Relaxed structures from a DFT study of a free-standing 1.18 nm thick (111) film of Al3Sc (Pm-3m); 5 atomic layers, with 3.5 H atoms/nm² adsorbed in an ordered layer on the top face

They can include metastable forms, forms that only their symmetry keeps from distorting, and reference structures, such as a clean host or a free molecule. Many lattices were held, and may come from another functional.

A film (15 Al, 1 H and 5 Sc atoms), relaxed in PBEsol:
21
Lattice="5.7793 0 0 2.8897 5.005 0 0 0 24.4" pbc="T T F"
Al 4.363 4.164 7.349
Al 7.208 4.163 7.348
Al 5.785 1.7 7.35
Sc 2.895 1.674 7.516
Al 4.357 2.522 9.793
Al 7.201 2.522 9.79
Al 5.778 4.986 9.791
Sc 5.778 0.006 9.857
Al 1.423 0.831 12.195
Al 4.346 0.831 12.196
Sc 5.774 3.343 12.194
Al 2.884 3.36 12.195
Sc 2.881 1.677 14.492
Al 5.77 1.699 14.623
Al 4.342 4.17 14.622
Al 7.195 4.168 14.626
H 2.875 1.685 16.349
Sc 5.771 0.011 16.959
Al 4.35 2.527 17.09
Al 7.191 2.528 17.102
Al 5.771 4.991 17.094

A film (15 Al, 1 H and 5 Sc atoms), relaxed in PBEsol:
21
Lattice="5.7793 0 0 2.8897 5.005 0 0 0 24.4" pbc="T T F"
Al 5.826 1.647 7.406
Al 4.412 4.108 7.414
Al 7.25 4.114 7.406
Sc 2.939 1.622 7.565
Al 1.474 2.475 9.838
Al 4.415 2.47 9.847
Al 5.838 4.934 9.847
Sc 2.945 4.963 9.912
Al 1.517 0.802 12.226
Al 4.404 0.796 12.234
Al 2.955 3.293 12.226
Sc 5.848 3.299 12.254
Sc 2.972 1.637 14.554
Al 4.387 4.157 14.58
Al 5.859 1.67 14.65
Al 7.277 4.126 14.653
Sc 2.968 4.989 16.947
Al 1.573 2.461 17.045
Al 4.462 2.529 17.024
Al 5.846 4.932 17.027
H 4.323 0.877 17.938

A film (15 Al, 1 H and 5 Sc atoms), relaxed in PBEsol:
21
Lattice="5.7793 0 0 2.8897 5.005 0 0 0 24.4" pbc="T T F"
Al 5.779 1.703 7.393
Al 4.36 4.163 7.392
Al 7.199 4.162 7.393
Sc 2.89 1.675 7.56
Al 4.359 2.524 9.832
Al 7.197 2.525 9.833
Al 5.778 4.982 9.832
Sc 5.778 0.007 9.883
Al 1.441 0.842 12.223
Al 4.331 0.842 12.223
Al 2.885 3.345 12.223
Sc 5.775 3.345 12.241
Sc 2.883 1.677 14.561
Al 5.773 1.706 14.635
Al 4.352 4.166 14.635
Al 7.193 4.166 14.635
H 5.771 3.347 15.984
Sc 5.771 0.01 16.937
Al 4.364 2.534 17.039
Al 7.177 2.534 17.04
Al 5.771 4.97 17.039

A film (15 Al, 1 H and 5 Sc atoms), relaxed in r2SCAN:
21
Lattice="5.7793 0 0 2.8897 5.0051 0 0 0 24.4" pbc="T T F"
Al 5.705 1.67 7.403
Al 4.283 4.121 7.393
Al 7.126 4.121 7.393
Sc 2.815 1.635 7.54
Al 4.282 2.486 9.838
Al 7.127 2.486 9.838
Al 5.705 4.947 9.833
Sc 8.594 4.973 9.9
Al 1.378 0.811 12.222
Al 4.252 0.811 12.222
Al 2.815 3.308 12.23
Sc 5.705 3.311 12.252
Sc 2.815 1.648 14.559
Al 5.705 1.616 14.589
Al 4.288 4.133 14.661
Al 7.122 4.133 14.661
Al 2.815 0.019 17.044
Al 4.319 2.498 17.036
Al 7.091 2.498 17.036
Sc 8.594 4.981 16.97
H 2.815 3.189 17.934

A film (15 Al, 1 H and 5 Sc atoms), relaxed in PBEsol:
21
Lattice="5.7793 0 0 2.8897 5.0051 0 0 0 24.4" pbc="T T F"
Al 5.739 1.701 7.381
Al 4.316 4.162 7.366
Al 7.159 4.16 7.381
Sc 2.847 1.674 7.554
Al 4.32 2.522 9.816
Al 7.168 2.516 9.829
Al 5.738 4.979 9.816
Sc 5.74 0.004 9.883
Al 1.402 0.839 12.218
Al 4.282 0.845 12.21
Al 2.848 3.342 12.218
Sc 5.737 3.342 12.208
Sc 2.831 1.683 14.581
Al 5.735 1.679 14.57
Al 4.341 4.148 14.6
Al 7.176 4.175 14.57
Sc 2.887 4.987 16.877
Al 2.907 0.02 17.027
Al 4.309 2.449 17.027
Al 7.127 2.54 16.989
H 4.407 4.11 17.904

A film (15 Al, 1 H and 5 Sc atoms), relaxed in r2SCAN:
21
Lattice="5.7793 0 0 2.8897 5.0051 0 0 0 24.4" pbc="T T F"
Al 5.742 1.711 7.373
Al 4.317 4.162 7.363
Al 7.152 4.153 7.373
Sc 2.848 1.673 7.537
Al 4.319 2.522 9.815
Al 7.167 2.516 9.825
Al 5.739 4.98 9.815
Sc 5.74 0.004 9.867
Al 1.405 0.842 12.215
Al 4.28 0.846 12.209
Al 2.847 3.339 12.215
Sc 5.736 3.342 12.208
Sc 2.83 1.684 14.592
Al 5.733 1.681 14.573
Al 4.34 4.149 14.601
Al 7.174 4.176 14.573
Sc 2.884 4.989 16.893
Al 2.907 0.012 17.038
Al 4.316 2.453 17.038
Al 7.124 2.541 17.001
H 4.417 4.104 17.903
